Relaxed point defects in ZrSnO4 (P2/c)

Each is one defect in a periodic cell, named by the atoms that it adds and removes. Nearby atoms may have rearranged, and its site needn't be the most stable one. Unless it was free, the lattice is the bulk crystal's, which may come from another functional.

Zr in place of one O atom (O63Sn16Zr17, charge -4), loosely relaxed in r2SCAN:
96
Lattice="9.75 -5.7331 -0.1012 -9.75 -5.7331 0.1012 0.2043 -5.7331 -10.489" pbc="T T T"
O 3.547 -14.821 -10.364
O 4.083 -12.178 -10.152
O 3.851 -9.403 -10.157
O -1.222 -14.741 -10.123
O -5.867 -12.26 -10.078
O -0.975 -11.984 -10.141
O -1.052 -9.147 -10.064
O 8.739 -11.661 -9.825
Zr 2.595 -13.311 -9.302
Zr -2.379 -13.22 -9.244
Sn 5.134 -10.598 -9.249
Sn 0.18 -10.525 -9.192
Sn -4.394 -10.262 -9.163
Zr 2.716 -7.875 -9.171
Zr -2.077 -7.46 -9.119
Zr -7.142 -10.692 -8.982
Sn -0.012 -15.747 -8.883
O 6.374 -9.219 -8.429
O 1.151 -12.222 -8.291
O 1.348 -6.616 -8.289
O 6.228 -12.039 -8.229
O 1.534 -9.422 -8.235
O -3.606 -12.081 -8.132
O -3.159 -9.023 -8.149
O 3.951 -10.908 -7.561
O -1.182 -13.798 -7.532
O -1.022 -10.885 -7.546
O 3.81 -8.164 -7.409
O -1.042 -7.975 -7.383
O -6.06 -7.946 -7.388
O -0.99 -5.118 -7.215
O -6.109 -11.033 -7.112
Sn 0.018 -12.425 -6.591
Zr 7.319 -9.629 -6.638
Sn 0.241 -6.677 -6.568
Sn 4.958 -6.692 -6.592
Zr 2.634 -9.714 -6.504
Zr -2.242 -9.602 -6.468
Sn -4.74 -6.73 -6.496
Zr -7.247 -9.453 -6.407
O 6.27 -8.012 -5.77
O 1.293 -13.679 -5.667
O 1.11 -10.834 -5.717
O 1.532 -7.989 -5.733
O 6.068 -10.898 -5.623
O -3.647 -10.843 -5.604
O -3.417 -7.979 -5.618
O 1.267 -5.162 -5.545
O -1.097 -12.021 -4.906
O -5.974 -6.269 -4.868
O -1.272 -3.481 -4.857
O 3.604 -9.21 -4.768
O -1.211 -9.138 -4.779
O -0.924 -6.383 -4.811
O 3.99 -6.391 -4.787
O -6.031 -9.175 -4.73
Sn 0.054 -10.488 -3.968
Sn 4.899 -10.511 -3.954
Zr 7.352 -7.59 -4.031
Zr 2.481 -7.443 -3.99
Sn 0.042 -4.725 -3.959
Sn -4.751 -10.468 -3.877
Zr -2.361 -7.51 -3.894
Zr -7.277 -7.553 -3.845
O 1.255 -9.036 -3.203
O 1.289 -11.887 -3.136
O 6.154 -9.206 -3.11
O 1.338 -3.432 -3.089
O -3.468 -9.158 -3.019
O -3.801 -6.368 -2.986
O 6.122 -6.299 -3.024
O 1.208 -6.199 -2.939
O -1.368 -2.436 -2.371
O -1.072 -10.725 -2.312
O 3.574 -7.943 -2.305
O 3.885 -5.156 -2.275
O -1.095 -5.149 -2.286
O -6.196 -8.019 -2.154
O -1.337 -7.933 -2.174
O -5.959 -5.133 -2.173
Zr 2.332 -9.573 -1.549
Sn 4.942 -6.753 -1.391
Zr 2.445 -3.967 -1.371
Zr -2.414 -9.645 -1.314
Sn -4.93 -6.704 -1.256
Sn -0.029 -6.674 -1.333
Zr -2.387 -3.843 -1.324
Sn 0.045 -1.001 -1.153
O 1.201 -7.978 -0.517
O 6.047 -5.194 -0.458
O 1.276 -10.808 -0.405
O -3.634 -8.006 -0.432
O -3.658 -5.23 -0.426
O 1.133 -5.223 -0.35
O 1.46 -2.544 -0.34
O -3.493 -2.281 -0.338

Zr in place of one O atom (O63Sn16Zr17, charge +3, atomic moments summing to 0.7 μB), loosely relaxed in r2SCAN:
96
Lattice="9.75 -5.7331 -0.1012 -9.75 -5.7331 0.1012 0.2043 -5.7331 -10.489" pbc="T T T"
O 4.078 -12.122 -10.215
O 3.801 -9.377 -10.213
O -1.3 -14.795 -10.052
O -0.966 -12.042 -10.144
O -0.848 -6.328 -10.125
O -1.125 -9.225 -9.999
O -5.883 -12.124 -9.918
O -6.109 -9.305 -9.911
Zr -2.436 -13.201 -9.276
Sn 5.145 -10.55 -9.26
Zr 2.741 -13.13 -9.181
Zr -7.444 -10.859 -9.156
Zr 2.648 -8.087 -9.179
Zr -2.141 -7.46 -9.181
Sn 0.126 -10.57 -9.15
Sn -4.524 -10.384 -9.11
Sn -0.074 -15.345 -8.601
O 6.321 -9.155 -8.379
O 1.177 -12.237 -8.265
O -3.649 -12.001 -8.156
O 6.196 -12.024 -8.248
O 1.514 -9.441 -8.198
O -3.358 -9.095 -8.221
O 1.44 -6.571 -8.2
O 3.853 -10.998 -7.662
O -1.098 -13.833 -7.533
O -1 -10.938 -7.471
O -5.917 -10.804 -7.542
O 3.769 -8.121 -7.425
O -6.07 -8.049 -7.354
O -1.123 -8.009 -7.435
O -1.056 -5.167 -7.354
Zr 7.274 -9.652 -6.598
Sn 0.154 -6.733 -6.576
Sn 4.974 -6.707 -6.615
Sn 0.097 -12.46 -6.524
Zr -2.275 -9.589 -6.516
Sn -4.744 -6.736 -6.506
Zr 2.667 -9.776 -6.419
Zr -7.01 -9.63 -6.175
O 6.313 -7.956 -5.756
O 1.466 -13.774 -5.737
O 1.491 -8.028 -5.721
O 1.22 -5.148 -5.663
O 1.185 -10.913 -5.593
O 6.028 -10.881 -5.635
O -3.715 -10.811 -5.649
O -3.424 -7.96 -5.618
O 3.746 -11.897 -5.018
O 3.767 -6.1 -5.049
O -1.044 -12.077 -4.878
O -1.252 -9.189 -4.783
O 3.696 -9.111 -4.774
O -0.94 -6.39 -4.835
O -1.26 -3.488 -4.848
O -5.952 -9.04 -4.638
Zr 2.497 -7.426 -4.064
Zr 7.434 -7.62 -3.988
Sn 0.039 -4.766 -3.973
Sn -4.693 -10.462 -3.879
Sn 0.021 -10.485 -3.933
Sn 4.951 -10.477 -3.925
Zr -2.365 -7.523 -3.869
Zr -7.271 -7.44 -3.838
O 1.33 -9.108 -3.169
O 1.383 -3.456 -3.189
O 6.28 -9.214 -3.091
O 6.066 -6.341 -3.132
O 1.091 -12.062 -3.03
O -3.437 -9.18 -3.007
O -3.805 -6.357 -2.942
O 1.242 -6.227 -2.941
O 3.619 -7.9 -2.306
O -1.059 -5.141 -2.264
O 3.891 -5.116 -2.329
O -1.053 -10.868 -2.234
O -1.258 -7.973 -2.152
O -5.988 -5.109 -2.178
O -1.253 -2.281 -2.155
O -6.263 -7.961 -2.119
Zr 2.444 -9.42 -1.549
Zr 2.407 -3.978 -1.492
Sn 5.001 -6.703 -1.421
Zr -2.371 -9.636 -1.302
Sn 0.039 -6.686 -1.298
Zr -2.364 -3.889 -1.256
Sn 0.049 -0.96 -1.262
Sn -4.975 -6.685 -1.241
O 1.3 -10.841 -0.612
O 6.214 -8.029 -0.48
O -3.671 -7.986 -0.426
O 1.365 -7.959 -0.371
O 6.073 -5.184 -0.445
O 1.348 -2.325 -0.446
O -3.788 -5.187 -0.314
O 1.134 -5.155 -0.324

Zr in place of one O atom (O63Sn16Zr17, charge +1, atomic moments summing to 0.7 μB), loosely relaxed in r2SCAN:
96
Lattice="9.75 -5.7331 -0.1012 -9.75 -5.7331 0.1012 0.2043 -5.7331 -10.489" pbc="T T T"
O 4.05 -12.163 -10.177
O 3.77 -9.345 -10.175
O -0.902 -6.333 -10.161
O -1.316 -14.813 -10.062
O -0.935 -12.062 -10.125
O -6.009 -9.306 -9.988
O -1.116 -9.223 -10.004
O -5.779 -12.094 -9.949
Zr -2.423 -13.221 -9.294
Sn 0.161 -10.555 -9.161
Sn 5.088 -10.553 -9.248
Zr 2.638 -7.887 -9.179
Zr -2.162 -7.469 -9.177
Zr 2.704 -13.282 -9.149
Zr -7.433 -10.763 -9.076
Sn -4.513 -10.44 -9.15
Sn -0.055 -15.395 -8.611
O 6.31 -9.161 -8.384
O 1.2 -12.221 -8.272
O 6.176 -12.037 -8.265
O 1.525 -9.397 -8.236
O -3.358 -9.134 -8.245
O 1.359 -6.611 -8.161
O -3.596 -12.009 -8.138
O 3.903 -10.925 -7.582
O -1.102 -13.831 -7.543
O -0.976 -10.914 -7.479
O -5.858 -10.81 -7.515
O 3.768 -8.068 -7.426
O -1.161 -8.009 -7.424
O -6.037 -8.011 -7.309
O -1.108 -5.169 -7.319
Sn 0.104 -12.454 -6.551
Zr 7.276 -9.62 -6.601
Sn 0.119 -6.724 -6.56
Sn 4.986 -6.682 -6.608
Zr 2.635 -9.711 -6.479
Zr -2.289 -9.6 -6.527
Sn -4.731 -6.715 -6.487
Zr -7.088 -9.625 -6.255
O 1.434 -13.764 -5.73
O 1.458 -8.026 -5.702
O 6.31 -7.939 -5.737
O 1.203 -10.911 -5.619
O 6.052 -10.874 -5.627
O -3.697 -10.818 -5.612
O -3.41 -7.966 -5.621
O 1.203 -5.16 -5.619
O 3.788 -11.941 -4.963
O 3.782 -6.144 -5.02
O -1.041 -12.078 -4.899
O -1.246 -9.205 -4.792
O 3.69 -9.124 -4.8
O -0.964 -6.391 -4.813
O -1.263 -3.476 -4.829
O -5.967 -9.063 -4.663
Zr 2.492 -7.449 -4.052
Sn 0.043 -10.498 -3.957
Zr 7.428 -7.59 -3.978
Sn 0.038 -4.762 -3.958
Sn -4.74 -10.462 -3.871
Sn 4.949 -10.468 -3.939
Zr -7.255 -7.486 -3.853
Zr -2.367 -7.547 -3.866
O 1.344 -9.141 -3.176
O 1.385 -3.47 -3.158
O 1.103 -12.075 -3.053
O 6.286 -9.206 -3.101
O 6.048 -6.335 -3.101
O -3.453 -9.196 -3.004
O -3.78 -6.351 -2.958
O 1.205 -6.268 -2.965
O -1.057 -10.876 -2.266
O 3.617 -7.919 -2.318
O -1.068 -5.142 -2.257
O 3.858 -5.119 -2.309
O -5.952 -5.099 -2.182
O -1.24 -2.266 -2.165
O -6.24 -7.957 -2.123
O -1.268 -7.99 -2.149
Zr 2.437 -9.459 -1.526
Sn 4.953 -6.711 -1.394
Zr 2.417 -3.94 -1.429
Zr -2.386 -9.667 -1.298
Sn -4.944 -6.68 -1.263
Sn 0.034 -6.693 -1.306
Zr -2.355 -3.867 -1.263
Sn 0.061 -0.934 -1.265
O 1.305 -10.86 -0.618
O 6.219 -8.025 -0.494
O 1.346 -2.302 -0.462
O -3.659 -8 -0.449
O 1.365 -7.958 -0.433
O 6.027 -5.173 -0.441
O 1.103 -5.132 -0.367
O -3.702 -5.213 -0.33

Zr in place of one O atom (O63Sn16Zr17, charge +5, atomic moments summing to 0.7 μB), loosely relaxed in r2SCAN:
96
Lattice="9.75 -5.7331 -0.1012 -9.75 -5.7331 0.1012 0.2043 -5.7331 -10.489" pbc="T T T"
O 4.095 -12.086 -10.237
O -1.001 -12.009 -10.188
O 3.801 -9.389 -10.235
O -1.214 -14.752 -10.148
O -0.864 -6.248 -10.068
O -5.898 -12.231 -9.967
O -1.13 -9.209 -9.983
O -6.148 -9.323 -9.863
Sn 5.17 -10.536 -9.276
Zr -2.323 -13.223 -9.155
Zr 2.707 -13.03 -9.245
Zr -7.195 -11.023 -9.187
Zr 2.591 -8.247 -9.162
Sn -0.228 -16.021 -9.088
Sn 0.093 -10.594 -9.141
Sn -4.436 -10.309 -9.101
Zr -2.169 -7.527 -9.109
O 6.386 -9.199 -8.391
O 1.159 -12.226 -8.251
O 6.168 -12.064 -8.279
O 1.38 -6.521 -8.269
O -3.7 -12.009 -8.211
O 1.449 -9.477 -8.125
O -3.332 -9.058 -8.146
O 3.852 -10.976 -7.686
O -1.096 -13.866 -7.513
O -1.069 -11.002 -7.494
O -5.918 -10.745 -7.545
O -1.086 -8.052 -7.407
O 3.724 -8.094 -7.447
O -6.167 -8.036 -7.396
O -1.052 -5.272 -7.425
Zr 7.361 -9.63 -6.6
Sn 4.975 -6.726 -6.626
Sn 0.078 -12.505 -6.517
Zr -2.236 -9.623 -6.451
Sn 0.186 -6.766 -6.535
Sn -4.763 -6.718 -6.525
Zr 2.665 -9.819 -6.368
Zr -6.999 -9.562 -6.117
O 6.319 -7.97 -5.769
O 1.487 -13.746 -5.681
O -3.717 -10.83 -5.662
O 1.524 -8.024 -5.692
O 1.222 -5.109 -5.709
O 1.16 -10.919 -5.568
O 6.06 -10.88 -5.647
O -3.442 -7.959 -5.644
O 3.767 -6.094 -5.063
O 3.731 -11.856 -5.045
O -1.048 -12.049 -4.854
O -0.926 -6.338 -4.851
O -1.244 -9.156 -4.753
O 3.712 -9.094 -4.76
O -1.228 -3.457 -4.837
O -5.956 -9.02 -4.601
Zr 7.422 -7.614 -4
Zr 2.534 -7.418 -4.031
Sn 0.077 -4.731 -3.979
Sn -4.696 -10.473 -3.893
Sn 0.013 -10.47 -3.902
Sn 4.969 -10.46 -3.934
Zr -2.372 -7.464 -3.926
Zr -7.257 -7.38 -3.784
O 1.385 -3.401 -3.171
O 6.279 -9.195 -3.075
O -3.481 -9.127 -3.06
O 1.324 -9.081 -3.146
O 6.069 -6.331 -3.131
O 1.131 -11.977 -2.933
O -3.786 -6.321 -2.94
O 1.272 -6.181 -2.933
O 3.886 -5.147 -2.351
O 3.621 -7.934 -2.253
O -1.025 -5.098 -2.271
O -1.061 -10.838 -2.188
O -1.279 -7.927 -2.204
O -6.016 -5.148 -2.181
O -6.247 -7.975 -2.097
O -1.288 -2.248 -2.128
Zr 2.43 -9.428 -1.555
Zr 2.418 -4.011 -1.517
Zr -2.446 -9.546 -1.374
Sn 5.029 -6.706 -1.413
Sn -4.917 -6.715 -1.254
Sn 0.029 -6.674 -1.316
Zr -2.354 -3.899 -1.265
Sn 0.014 -0.966 -1.268
O 6.095 -5.155 -0.468
O 1.15 -10.752 -0.405
O -3.613 -7.956 -0.377
O 1.366 -7.949 -0.382
O 1.309 -2.289 -0.413
O 1.165 -5.173 -0.281
O -3.846 -5.122 -0.348
O -3.533 -2.296 -0.326

Zr in place of one O atom (O63Sn16Zr17, charge -1, atomic moments summing to 0.7 μB), loosely relaxed in r2SCAN:
96
Lattice="9.75 -5.7331 -0.1012 -9.75 -5.7331 0.1012 0.2043 -5.7331 -10.489" pbc="T T T"
O 3.508 -14.826 -10.342
O 4.051 -12.147 -10.17
O 3.741 -9.395 -10.187
O -1.313 -14.836 -10.099
O -5.868 -12.294 -10.069
O -0.982 -12.022 -10.124
O -0.846 -6.198 -10.101
O -1.064 -9.164 -10.012
Zr 2.61 -13.284 -9.279
Zr -2.395 -13.242 -9.217
Sn 0.153 -10.557 -9.162
Sn 5.081 -10.556 -9.248
Zr 2.633 -7.888 -9.211
Sn -4.396 -10.26 -9.136
Zr -2.08 -7.433 -9.074
Zr -7.114 -10.74 -9.008
Sn -0.017 -15.759 -8.931
O 6.324 -9.201 -8.379
O 1.164 -12.216 -8.269
O 6.191 -12.033 -8.269
O 1.347 -6.59 -8.28
O 1.509 -9.413 -8.241
O -3.114 -9.041 -8.177
O -3.591 -12.074 -8.105
O 3.93 -10.894 -7.56
O -1.131 -13.833 -7.52
O -1 -10.912 -7.488
O 3.766 -8.129 -7.455
O -1.041 -7.995 -7.369
O -6.042 -7.945 -7.382
O -1.083 -5.217 -7.41
O -6.12 -11.039 -7.112
Sn 0.057 -12.446 -6.563
Zr 7.35 -9.617 -6.631
Sn 0.222 -6.68 -6.566
Sn 4.955 -6.712 -6.593
Zr 2.626 -9.694 -6.497
Zr -2.247 -9.611 -6.463
Sn -4.734 -6.703 -6.5
Zr -7.193 -9.463 -6.375
O 1.361 -13.681 -5.654
O 1.528 -7.979 -5.725
O 6.309 -7.977 -5.736
O 1.163 -10.876 -5.639
O 6.084 -10.871 -5.63
O -3.677 -10.829 -5.603
O -3.411 -7.963 -5.632
O 1.206 -5.109 -5.618
O -1.072 -12.04 -4.882
O -5.939 -6.257 -4.852
O -1.223 -9.163 -4.751
O 3.655 -9.191 -4.783
O -0.95 -6.354 -4.836
O 3.966 -6.373 -4.804
O -1.258 -3.46 -4.819
O -6.025 -9.139 -4.71
Sn 0.044 -10.497 -3.951
Zr 7.391 -7.58 -3.989
Zr 2.496 -7.464 -3.99
Sn 0.053 -4.738 -3.963
Sn -4.765 -10.479 -3.889
Sn 4.956 -10.479 -3.943
Zr -2.369 -7.506 -3.904
Zr -7.231 -7.503 -3.825
O 1.28 -9.084 -3.202
O 6.268 -9.185 -3.083
O 1.372 -3.442 -3.14
O 1.147 -12.027 -3.023
O -3.485 -9.177 -3.044
O -3.785 -6.356 -2.974
O 6.118 -6.288 -3.022
O 1.199 -6.221 -2.954
O 3.605 -7.95 -2.299
O -1.077 -5.096 -2.269
O 3.86 -5.14 -2.296
O -1.011 -10.819 -2.219
O -1.34 -7.952 -2.172
O -5.974 -5.142 -2.212
O -1.25 -2.206 -2.167
O -6.204 -8.008 -2.137
Zr 2.366 -9.547 -1.541
Sn 4.948 -6.739 -1.375
Zr 2.409 -3.975 -1.428
Zr -2.449 -9.645 -1.336
Sn -0.039 -6.668 -1.329
Sn -4.922 -6.691 -1.248
Zr -2.359 -3.833 -1.239
Sn 0.074 -0.928 -1.249
O 1.315 -10.929 -0.494
O 1.184 -7.984 -0.491
O 1.295 -2.365 -0.487
O -3.638 -8.009 -0.426
O -3.658 -5.199 -0.423
O 1.103 -5.174 -0.355
O 6.019 -5.166 -0.438
O -3.504 -2.266 -0.315

Zr in place of one O atom (O63Sn16Zr17, charge -3, atomic moments summing to 0.7 μB), loosely relaxed in r2SCAN:
96
Lattice="9.75 -5.7331 -0.1012 -9.75 -5.7331 0.1012 0.2043 -5.7331 -10.489" pbc="T T T"
O 3.53 -14.817 -10.352
O 4.085 -12.165 -10.168
O 3.849 -9.414 -10.166
O -1.239 -14.751 -10.125
O -5.877 -12.275 -10.059
O -0.975 -11.993 -10.135
O -1.058 -9.153 -10.063
O 8.75 -11.682 -9.839
Zr 2.608 -13.28 -9.303
Sn 5.147 -10.594 -9.254
Zr -2.383 -13.218 -9.24
Sn 0.173 -10.532 -9.187
Sn -4.392 -10.262 -9.157
Zr 2.705 -7.92 -9.18
Zr -2.084 -7.47 -9.125
Zr -7.136 -10.711 -8.998
Sn -0.03 -15.76 -8.899
O 6.38 -9.215 -8.424
O 1.159 -12.222 -8.277
O 1.384 -6.609 -8.279
O 6.231 -12.038 -8.235
O 1.53 -9.431 -8.227
O -3.161 -9.03 -8.155
O -3.603 -12.075 -8.113
O 3.952 -10.909 -7.572
O -1.168 -13.798 -7.525
O -1.017 -10.892 -7.536
O 3.809 -8.165 -7.41
O -1.044 -7.979 -7.388
O -6.052 -7.943 -7.394
O -0.98 -5.119 -7.22
O -6.105 -11.029 -7.121
Sn 0.033 -12.434 -6.581
Zr 7.327 -9.629 -6.633
Sn 0.239 -6.686 -6.567
Sn 4.957 -6.704 -6.591
Zr 2.641 -9.725 -6.493
Zr -2.241 -9.608 -6.473
Sn -4.735 -6.722 -6.5
Zr -7.225 -9.458 -6.41
O 6.272 -8.01 -5.768
O 1.327 -13.685 -5.661
O 1.111 -10.836 -5.711
O 1.535 -7.992 -5.735
O 6.072 -10.897 -5.619
O -3.664 -10.833 -5.605
O -3.417 -7.975 -5.628
O 1.277 -5.158 -5.554
O 3.775 -11.995 -4.974
O -1.086 -12.028 -4.907
O -1.265 -3.477 -4.853
O 3.603 -9.208 -4.759
O -1.218 -9.134 -4.783
O -0.916 -6.381 -4.811
O 3.983 -6.384 -4.8
O -6.04 -9.152 -4.74
Sn 0.047 -10.475 -3.969
Sn 4.903 -10.51 -3.951
Zr 7.358 -7.589 -4.026
Zr 2.474 -7.439 -3.993
Sn 0.048 -4.724 -3.96
Sn -4.761 -10.465 -3.895
Zr -2.368 -7.499 -3.906
Zr -7.274 -7.519 -3.813
O 1.246 -9.022 -3.196
O 1.288 -11.865 -3.132
O 6.161 -9.207 -3.111
O 1.343 -3.425 -3.095
O -3.491 -9.16 -3.042
O -3.806 -6.367 -2.978
O 6.111 -6.296 -3.045
O 1.214 -6.191 -2.929
O -1.372 -2.423 -2.353
O -1.08 -10.727 -2.315
O 3.573 -7.933 -2.301
O -1.089 -5.145 -2.284
O 3.886 -5.144 -2.303
O -1.351 -7.93 -2.179
O -5.96 -5.132 -2.164
O -6.21 -8.009 -2.135
Zr 2.334 -9.559 -1.552
Sn 4.948 -6.745 -1.404
Zr 2.434 -3.989 -1.378
Zr -2.425 -9.636 -1.331
Sn -0.035 -6.681 -1.331
Zr -2.389 -3.85 -1.324
Sn -4.931 -6.702 -1.244
Sn 0.043 -1.004 -1.158
O 1.189 -7.985 -0.491
O 6.047 -5.193 -0.472
O 1.291 -10.802 -0.394
O -3.641 -8.008 -0.427
O -3.658 -5.238 -0.41
O 1.138 -5.241 -0.335
O 1.442 -2.572 -0.337
O -3.503 -2.281 -0.346

Sn in place of one O atom (O63Sn17Zr16, charge +2), loosely relaxed in r2SCAN:
96
Lattice="9.75 -5.7331 -0.1012 -9.75 -5.7331 0.1012 0.2043 -5.7331 -10.489" pbc="T T T"
O 3.916 -11.798 -10.412
O -0.988 -6.579 -10.259
O -1.276 -14.89 -10.099
O -5.856 -11.968 -10.073
O 3.806 -9.133 -10.098
O -0.858 -12.14 -10.047
O -1.199 -9.303 -10.048
O -5.985 -9.061 -9.845
Zr -2.39 -13.273 -9.276
Sn 5.126 -10.43 -9.29
Sn 0.164 -10.493 -9.17
Zr 2.615 -7.585 -9.231
Sn -0.041 -5.19 -9.245
Sn -4.722 -10.492 -9.097
Zr -2.335 -7.719 -9.131
Zr 3.086 -12.948 -8.994
Sn 0.78 -14.347 -8.698
O 5.961 -12.186 -8.43
O 6.401 -9.202 -8.351
O 1.514 -9.255 -8.316
O -3.672 -12.099 -8.196
O 1.283 -12.068 -8.232
O -3.392 -9.269 -8.206
O 1.208 -6.503 -8.206
O 3.821 -11.03 -7.7
O -0.933 -13.76 -7.558
O -5.915 -10.893 -7.456
O -0.946 -10.881 -7.463
O 3.718 -8.043 -7.477
O -1.167 -8.075 -7.434
O -1.188 -5.377 -7.441
O -5.932 -8.031 -7.216
Zr 2.592 -9.616 -6.595
Zr 7.484 -9.642 -6.617
Sn 4.984 -6.725 -6.6
Sn 0.154 -12.33 -6.454
Zr -2.259 -9.634 -6.458
Sn 0.1 -6.78 -6.493
Zr -7.093 -9.64 -6.362
Sn -4.656 -6.676 -6.442
O 6.396 -7.955 -5.807
O 1.456 -13.71 -5.704
O 6.065 -10.796 -5.708
O 1.168 -5.101 -5.684
O -3.692 -10.853 -5.622
O 1.238 -10.806 -5.58
O 1.457 -8.018 -5.647
O -3.348 -7.947 -5.617
O -1.031 -11.99 -4.851
O 3.853 -6.315 -4.927
O -1.187 -9.164 -4.753
O 3.662 -9.182 -4.846
O -5.864 -6.299 -4.806
O -0.974 -6.331 -4.804
O -1.179 -3.465 -4.825
O -6.061 -9.188 -4.722
Sn 4.926 -10.466 -3.958
Zr 7.422 -7.581 -4.03
Sn -4.739 -10.493 -3.909
Sn 0.111 -10.429 -3.872
Zr 2.548 -7.58 -3.912
Sn 0.112 -4.759 -3.91
Zr -7.207 -7.563 -3.839
Zr -2.341 -7.517 -3.839
O 6.253 -9.183 -3.154
O 1.151 -12.091 -3.096
O -3.471 -9.169 -3.062
O 6.092 -6.323 -3.096
O 1.431 -3.488 -3.06
O 1.212 -6.321 -2.958
O 1.406 -9.18 -2.94
O -3.725 -6.272 -2.931
O 3.877 -5.122 -2.374
O -1.045 -10.91 -2.241
O 3.583 -7.981 -2.159
O -1.066 -5.175 -2.244
O -5.961 -5.081 -2.156
O -1.265 -2.342 -2.222
O -6.172 -7.987 -2.111
O -1.237 -7.991 -2.146
Sn 4.968 -6.693 -1.427
Sn 0.076 -1.078 -1.42
Zr -2.395 -9.638 -1.348
Sn -4.913 -6.666 -1.263
Sn 0.063 -6.694 -1.279
Zr 2.53 -3.978 -1.318
Zr -2.44 -3.944 -1.321
Zr 2.476 -9.618 -1.201
O 1.119 -10.985 -0.478
O -3.627 -7.986 -0.454
O 6.165 -8.046 -0.52
O 6.057 -5.148 -0.456
O 1.354 -2.321 -0.456
O 1.084 -5.107 -0.375
O -3.757 -5.178 -0.279
O 1.293 -7.96 -0.159

Sn in place of one O atom (O63Sn17Zr16, charge +4), loosely relaxed in r2SCAN:
96
Lattice="9.75 -5.7331 -0.1012 -9.75 -5.7331 0.1012 0.2043 -5.7331 -10.489" pbc="T T T"
O 3.99 -11.85 -10.373
O -0.933 -6.54 -10.183
O -5.825 -11.992 -10.07
O 3.804 -9.161 -10.116
O -1.202 -15 -10.014
O -0.749 -12.343 -9.97
O -1.204 -9.341 -10.046
O -6.03 -9.101 -9.854
Zr -2.57 -13.206 -9.251
Sn 5.133 -10.444 -9.287
Sn 0.186 -10.476 -9.169
Zr 2.662 -7.619 -9.218
Sn 0.09 -5.155 -9.189
Zr 3.085 -13.009 -9.116
Sn -4.736 -10.484 -9.082
Zr -2.32 -7.698 -9.143
Sn 0.363 -14.002 -9.038
O 6.032 -12.148 -8.386
O 6.372 -9.155 -8.377
O 1.283 -12.242 -8.261
O 1.535 -9.278 -8.302
O -3.404 -9.248 -8.212
O 1.267 -6.457 -8.186
O -3.684 -12.04 -8.121
O 3.805 -11.064 -7.73
O -1.093 -13.67 -7.53
O -0.893 -10.866 -7.467
O 3.738 -8.059 -7.462
O -1.034 -5.238 -7.473
O -5.922 -10.894 -7.441
O -1.18 -8.031 -7.43
O -6.019 -8.063 -7.293
Zr 2.617 -9.646 -6.571
Zr 7.46 -9.619 -6.626
Sn 4.965 -6.724 -6.55
Zr -2.277 -9.636 -6.473
Sn 0.116 -6.785 -6.482
Sn -4.696 -6.71 -6.473
Sn 0.127 -12.36 -6.43
Zr -7.082 -9.682 -6.294
O 1.454 -13.754 -5.761
O 6.37 -7.97 -5.781
O 6.056 -10.814 -5.744
O 1.464 -8.044 -5.658
O 1.189 -5.134 -5.663
O 1.261 -10.863 -5.573
O -3.689 -10.85 -5.595
O -3.388 -7.971 -5.617
O 3.836 -6.286 -4.906
O -1.021 -11.999 -4.821
O -1.192 -9.167 -4.766
O 3.671 -9.187 -4.836
O -5.87 -6.311 -4.822
O -0.996 -6.316 -4.823
O -1.187 -3.449 -4.846
O -6.07 -9.196 -4.701
Sn 4.952 -10.484 -3.985
Zr 7.419 -7.59 -4.016
Sn -4.736 -10.488 -3.88
Sn 0.106 -10.432 -3.881
Zr 2.546 -7.584 -3.926
Zr -7.243 -7.533 -3.851
Zr -2.339 -7.536 -3.861
Sn 0.096 -4.735 -3.941
O 6.254 -9.192 -3.153
O 6.103 -6.315 -3.09
O 1.404 -3.454 -3.082
O 1.176 -12.05 -3.026
O -3.452 -9.182 -3.037
O 1.393 -9.171 -2.955
O 1.22 -6.282 -3.006
O -3.704 -6.277 -2.928
O 3.889 -5.105 -2.327
O -1.034 -10.907 -2.227
O 3.581 -7.977 -2.162
O -1.061 -5.155 -2.245
O -1.282 -2.335 -2.188
O -6.181 -7.97 -2.143
O -1.244 -7.987 -2.122
O -5.911 -5.067 -2.144
Zr -2.389 -9.665 -1.353
Sn 0.079 -6.655 -1.365
Sn 4.987 -6.703 -1.442
Zr 2.507 -3.932 -1.354
Sn 0.056 -1.064 -1.379
Zr 2.483 -9.626 -1.26
Sn -4.897 -6.685 -1.28
Zr -2.462 -3.948 -1.322
O 6.15 -8.079 -0.512
O -3.632 -8.046 -0.454
O 1.086 -10.904 -0.385
O 6.091 -5.173 -0.44
O 1.08 -5.11 -0.369
O 1.362 -2.291 -0.441
O 1.366 -7.892 -0.267
O -3.665 -5.302 -0.191
